Relaxed surfaces of CrPt2 (P4/mmm)

Miller indices refer to the conventional cell with roughly a = 3.9 Å, c = 11.4 Å. A slab's termination, or an adsorbate's site, needn't be the most stable one. Unless it was free, the lattice is the bulk crystal's, which may come from another functional.

A (113) slab with O added as an adsorbate (32 Cr, 1 O and 64 Pt atoms, net moment 0.2 μB), relaxed in RPBE with the first 48 atoms held:
97
Lattice="5.5284 0 0 0 28.9249 0 0 0 21.1874" pbc="T T F"
Cr 0 3.195 5.909
Cr 2.764 3.199 5.934
Pt 1.362 5.607 5.931
Pt 4.166 5.607 5.931
Pt 0 8.018 5.947
Cr 2.764 8.021 5.898
Cr 0 17.662 5.934
Cr 2.764 17.658 5.909
Pt 1.402 20.069 5.931
Pt 4.126 20.069 5.931
Cr 0 22.483 5.898
Pt 2.764 22.48 5.947
Pt 1.377 0.883 6.006
Pt 4.152 0.883 6.006
Pt 1.409 10.462 5.99
Pt 4.12 10.462 5.99
Pt 2.764 12.839 5.986
Cr 0 12.871 6.029
Pt 1.388 15.345 6.006
Pt 4.141 15.345 6.006
Pt 1.356 24.925 5.99
Pt 4.173 24.925 5.99
Pt 0 27.301 5.986
Cr 2.764 27.333 6.029
Pt 1.388 3.915 8.126
Pt 4.14 3.915 8.126
Cr 0 6.39 8.14
Pt 1.376 18.377 8.126
Pt 4.152 18.377 8.126
Cr 2.764 20.853 8.14
Cr 0 1.582 8.191
Cr 2.764 1.579 8.155
Pt 2.764 6.405 8.2
Pt 1.38 8.836 8.246
Pt 4.148 8.836 8.246
Cr 2.764 11.273 8.217
Cr 0 16.042 8.155
Cr 2.764 16.044 8.191
Pt 0 20.867 8.2
Pt 1.384 23.298 8.246
Pt 4.144 23.298 8.246
Cr 0 25.735 8.217
Pt 0 11.244 8.286
Pt 1.386 13.718 8.327
Pt 4.142 13.718 8.327
Pt 2.764 25.707 8.286
Pt 1.378 28.181 8.327
Pt 4.15 28.181 8.327
Pt 1.385 2.331 10.345
Pt 4.142 2.321 10.355
Pt 5.527 4.801 10.4
Pt 1.381 7.209 10.439
Pt 4.148 7.21 10.439
Pt 1.376 16.782 10.359
Pt 4.149 16.782 10.358
Pt 2.763 19.251 10.405
Pt 1.383 21.65 10.422
Pt 4.144 21.665 10.43
Cr 2.755 0 10.487
Cr 5.527 0 10.527
Cr 2.765 4.772 10.471
Pt 2.764 9.641 10.487
Cr 0 9.654 10.548
Cr 2.763 14.464 10.533
Cr 5.527 14.461 10.497
Cr 5.524 19.224 10.471
Pt 0.017 24.1 10.485
Cr 2.751 24.118 10.55
Pt 1.388 12.13 10.56
Pt 4.139 12.129 10.56
Pt 1.363 26.588 10.564
Pt 4.137 26.623 10.621
Pt 4.134 0.681 12.668
Pt 1.377 0.775 12.651
Pt 2.777 3.213 12.702
Cr 5.522 3.185 12.661
Pt 1.41 5.583 12.697
Pt 4.124 5.587 12.697
Pt 0.001 8.026 12.74
Pt 1.375 15.153 12.684
Pt 4.15 15.155 12.683
Cr 2.761 17.619 12.66
Pt 5.524 17.662 12.7
Pt 1.346 20.039 12.7
Pt 4.163 20.04 12.7
Pt 2.747 22.454 12.721
Pt 4.115 24.832 12.715
Cr 2.764 8.028 12.791
Pt 1.361 10.439 12.757
Pt 4.164 10.438 12.758
Cr 2.764 12.84 12.756
Cr 5.527 12.847 12.777
Cr 5.525 22.462 12.77
Pt 1.374 24.825 12.826
Cr 0.011 27.323 12.814
Cr 2.757 27.33 12.826
O 1.379 26.752 13.935

A (113) slab with O added as an adsorbate (32 Cr, 1 O and 64 Pt atoms, net moment 0.1 μB), relaxed in RPBE with the first 48 atoms held:
97
Lattice="5.5284 0 0 0 28.9249 0 0 0 21.1874" pbc="T T F"
Cr 0 3.195 5.909
Cr 2.764 3.199 5.934
Pt 1.362 5.607 5.931
Pt 4.166 5.607 5.931
Pt 0 8.018 5.947
Cr 2.764 8.021 5.898
Cr 0 17.662 5.934
Cr 2.764 17.658 5.909
Pt 1.402 20.069 5.931
Pt 4.126 20.069 5.931
Cr 0 22.483 5.898
Pt 2.764 22.48 5.947
Pt 1.377 0.883 6.006
Pt 4.152 0.883 6.006
Pt 1.409 10.462 5.99
Pt 4.12 10.462 5.99
Pt 2.764 12.839 5.986
Cr 0 12.871 6.029
Pt 1.388 15.345 6.006
Pt 4.141 15.345 6.006
Pt 1.356 24.925 5.99
Pt 4.173 24.925 5.99
Pt 0 27.301 5.986
Cr 2.764 27.333 6.029
Pt 1.388 3.915 8.126
Pt 4.14 3.915 8.126
Cr 0 6.39 8.14
Pt 1.376 18.377 8.126
Pt 4.152 18.377 8.126
Cr 2.764 20.853 8.14
Cr 0 1.582 8.191
Cr 2.764 1.579 8.155
Pt 2.764 6.405 8.2
Pt 1.38 8.836 8.246
Pt 4.148 8.836 8.246
Cr 2.764 11.273 8.217
Cr 0 16.042 8.155
Cr 2.764 16.044 8.191
Pt 0 20.867 8.2
Pt 1.384 23.298 8.246
Pt 4.144 23.298 8.246
Cr 0 25.735 8.217
Pt 0 11.244 8.286
Pt 1.386 13.718 8.327
Pt 4.142 13.718 8.327
Pt 2.764 25.707 8.286
Pt 1.378 28.181 8.327
Pt 4.15 28.181 8.327
Pt 4.154 16.794 10.347
Pt 1.385 2.324 10.358
Pt 4.141 2.325 10.359
Pt 5.526 4.796 10.402
Pt 1.379 7.208 10.438
Pt 4.145 7.205 10.432
Pt 1.385 16.77 10.383
Pt 2.762 19.267 10.395
Pt 1.383 21.676 10.438
Pt 4.143 21.679 10.439
Cr 2.763 0.003 10.496
Cr 5.527 0.005 10.532
Cr 2.761 4.769 10.472
Cr 0 9.66 10.54
Pt 2.775 9.651 10.476
Cr 2.78 14.473 10.511
Cr 5.521 14.469 10.479
Cr 0 19.239 10.46
Pt 0 24.108 10.487
Cr 2.764 24.12 10.548
Pt 1.396 12.15 10.587
Pt 4.151 12.156 10.6
Pt 1.375 26.596 10.561
Pt 4.151 26.596 10.561
Pt 1.385 0.699 12.683
Pt 4.139 0.7 12.683
Pt 2.759 3.204 12.702
Cr 5.525 3.17 12.659
Pt 1.398 5.581 12.698
Pt 4.11 5.583 12.697
Pt 5.502 8.016 12.734
Pt 1.359 10.371 12.729
Pt 4.154 15.197 12.653
Pt 1.389 15.265 12.685
Cr 2.77 17.655 12.656
Pt 5.518 17.697 12.695
Pt 4.166 20.049 12.693
Pt 1.354 20.057 12.695
Pt 2.762 22.49 12.74
Cr 2.764 8.017 12.782
Pt 4.161 10.46 12.76
Cr 2.757 12.835 12.823
Cr 5.526 22.5 12.791
Pt 1.399 24.907 12.758
Pt 4.125 24.905 12.757
Cr 2.762 27.315 12.777
Cr 5.526 27.309 12.755
Cr 5.522 12.813 12.859
O 1.38 13.491 13.929

A (113) slab with OH added as an adsorbate (32 Cr, 1 H, 1 O and 64 Pt atoms, net moment 0.2 μB), relaxed in RPBE with the first 48 atoms held:
98
Lattice="5.5284 0 0 0 28.9249 0 0 0 21.1874" pbc="T T F"
Cr 0 3.195 5.909
Cr 2.764 3.199 5.934
Pt 1.362 5.607 5.931
Pt 4.166 5.607 5.931
Pt 0 8.018 5.947
Cr 2.764 8.021 5.898
Cr 0 17.662 5.934
Cr 2.764 17.658 5.909
Pt 1.402 20.069 5.931
Pt 4.126 20.069 5.931
Cr 0 22.483 5.898
Pt 2.764 22.48 5.947
Pt 1.377 0.883 6.006
Pt 4.152 0.883 6.006
Pt 1.409 10.462 5.99
Pt 4.12 10.462 5.99
Pt 2.764 12.839 5.986
Cr 0 12.871 6.029
Pt 1.388 15.345 6.006
Pt 4.141 15.345 6.006
Pt 1.356 24.925 5.99
Pt 4.173 24.925 5.99
Pt 0 27.301 5.986
Cr 2.764 27.333 6.029
Pt 1.388 3.915 8.126
Pt 4.14 3.915 8.126
Cr 0 6.39 8.14
Pt 1.376 18.377 8.126
Pt 4.152 18.377 8.126
Cr 2.764 20.853 8.14
Cr 0 1.582 8.191
Cr 2.764 1.579 8.155
Pt 2.764 6.405 8.2
Pt 1.38 8.836 8.246
Pt 4.148 8.836 8.246
Cr 2.764 11.273 8.217
Cr 0 16.042 8.155
Cr 2.764 16.044 8.191
Pt 0 20.867 8.2
Pt 1.384 23.298 8.246
Pt 4.144 23.298 8.246
Cr 0 25.735 8.217
Pt 0 11.244 8.286
Pt 1.386 13.718 8.327
Pt 4.142 13.718 8.327
Pt 2.764 25.707 8.286
Pt 1.378 28.181 8.327
Pt 4.15 28.181 8.327
Pt 4.151 16.8 10.338
Pt 1.387 2.321 10.358
Pt 4.143 2.321 10.358
Pt 0.002 4.793 10.401
Pt 1.384 7.2 10.433
Pt 4.15 7.205 10.436
Pt 1.379 16.791 10.35
Pt 2.763 19.269 10.4
Pt 1.385 21.677 10.439
Pt 4.145 21.676 10.44
Cr 0.001 0.002 10.533
Cr 2.765 0 10.497
Cr 2.767 4.765 10.472
Cr 0.004 9.658 10.524
Pt 2.746 9.656 10.46
Cr 2.76 14.471 10.525
Cr 5.525 14.473 10.484
Cr 0.001 19.242 10.468
Pt 0.001 24.106 10.487
Cr 2.765 24.119 10.549
Pt 4.129 12.146 10.593
Pt 1.377 26.593 10.561
Pt 4.153 26.593 10.561
Pt 1.374 12.184 10.65
Pt 4.142 15.264 12.629
Pt 1.389 0.692 12.685
Pt 4.143 0.691 12.685
Cr 0.003 3.158 12.659
Pt 2.768 3.192 12.704
Pt 1.414 5.565 12.7
Pt 4.125 5.568 12.699
Pt 0.023 7.982 12.744
Pt 4.168 10.322 12.697
Pt 1.366 10.404 12.747
Pt 1.376 15.169 12.666
Pt 0.011 17.685 12.704
Cr 2.753 17.653 12.66
Pt 4.175 20.048 12.698
Pt 1.359 20.057 12.699
Pt 2.769 22.49 12.743
Cr 2.764 7.992 12.782
Cr 0.003 22.494 12.792
Pt 1.403 24.902 12.76
Pt 4.129 24.903 12.759
Cr 0.002 27.302 12.756
Cr 2.766 27.309 12.777
Cr 2.805 12.828 12.878
Cr 5.487 12.825 12.896
O 4.145 12.882 14.388
H 4.156 12.074 14.937

A (113) slab (32 Cr and 64 Pt atoms), relaxed in RPBE with the first 48 atoms held:
96
Lattice="5.5284 0 0 0 28.9249 0 0 0 21.1874" pbc="T T F"
Cr 0 3.195 5.909
Cr 2.764 3.199 5.934
Pt 1.362 5.607 5.931
Pt 4.166 5.607 5.931
Pt 0 8.018 5.947
Cr 2.764 8.021 5.898
Cr 0 17.662 5.934
Cr 2.764 17.658 5.909
Pt 1.402 20.069 5.931
Pt 4.126 20.069 5.931
Cr 0 22.483 5.898
Pt 2.764 22.48 5.947
Pt 1.377 0.883 6.006
Pt 4.152 0.883 6.006
Pt 1.409 10.462 5.99
Pt 4.12 10.462 5.99
Pt 2.764 12.839 5.986
Cr 0 12.871 6.029
Pt 1.388 15.345 6.006
Pt 4.141 15.345 6.006
Pt 1.356 24.925 5.99
Pt 4.173 24.925 5.99
Pt 0 27.301 5.986
Cr 2.764 27.333 6.029
Pt 1.388 3.915 8.126
Pt 4.14 3.915 8.126
Cr 0 6.39 8.14
Pt 1.376 18.377 8.126
Pt 4.152 18.377 8.126
Cr 2.764 20.853 8.14
Cr 0 1.582 8.191
Cr 2.764 1.579 8.155
Pt 2.764 6.405 8.2
Pt 1.38 8.836 8.246
Pt 4.148 8.836 8.246
Cr 2.764 11.273 8.217
Cr 0 16.042 8.155
Cr 2.764 16.044 8.191
Pt 0 20.867 8.2
Pt 1.384 23.298 8.246
Pt 4.144 23.298 8.246
Cr 0 25.735 8.217
Pt 0 11.244 8.286
Pt 1.386 13.718 8.327
Pt 4.142 13.718 8.327
Pt 2.764 25.707 8.286
Pt 1.378 28.181 8.327
Pt 4.15 28.181 8.327
Pt 1.386 2.322 10.359
Pt 4.143 2.322 10.359
Pt 0 4.796 10.401
Pt 1.38 7.206 10.439
Pt 4.149 7.206 10.439
Pt 1.378 16.785 10.359
Pt 4.15 16.785 10.359
Pt 2.765 19.259 10.401
Pt 1.384 21.669 10.438
Pt 4.145 21.669 10.439
Cr 0 0.002 10.533
Cr 2.764 0 10.497
Cr 2.765 4.767 10.472
Pt 2.764 9.639 10.487
Cr 0 9.653 10.548
Cr 0 14.462 10.495
Cr 2.764 14.465 10.532
Cr 0 19.23 10.472
Pt 0 24.102 10.487
Cr 2.765 24.116 10.548
Pt 1.389 12.13 10.56
Pt 4.14 12.13 10.561
Pt 1.376 26.592 10.56
Pt 4.153 26.592 10.56
Pt 1.389 0.694 12.683
Pt 4.142 0.693 12.683
Cr 0.001 3.167 12.659
Pt 2.765 3.2 12.704
Pt 1.41 5.578 12.699
Pt 4.122 5.577 12.698
Pt 0.001 8.018 12.74
Pt 1.376 15.157 12.684
Pt 4.152 15.156 12.683
Cr 2.764 17.632 12.662
Pt -0.001 17.663 12.703
Pt 1.356 20.042 12.698
Pt 4.173 20.042 12.698
Pt 2.765 22.483 12.739
Cr 2.765 8.02 12.79
Pt 1.365 10.435 12.756
Pt 4.168 10.433 12.756
Cr 0.001 12.846 12.774
Cr 2.763 12.841 12.756
Cr 0.001 22.483 12.789
Pt 1.402 24.898 12.757
Pt 4.128 24.898 12.757
Cr 0.001 27.302 12.755
Cr 2.765 27.308 12.776
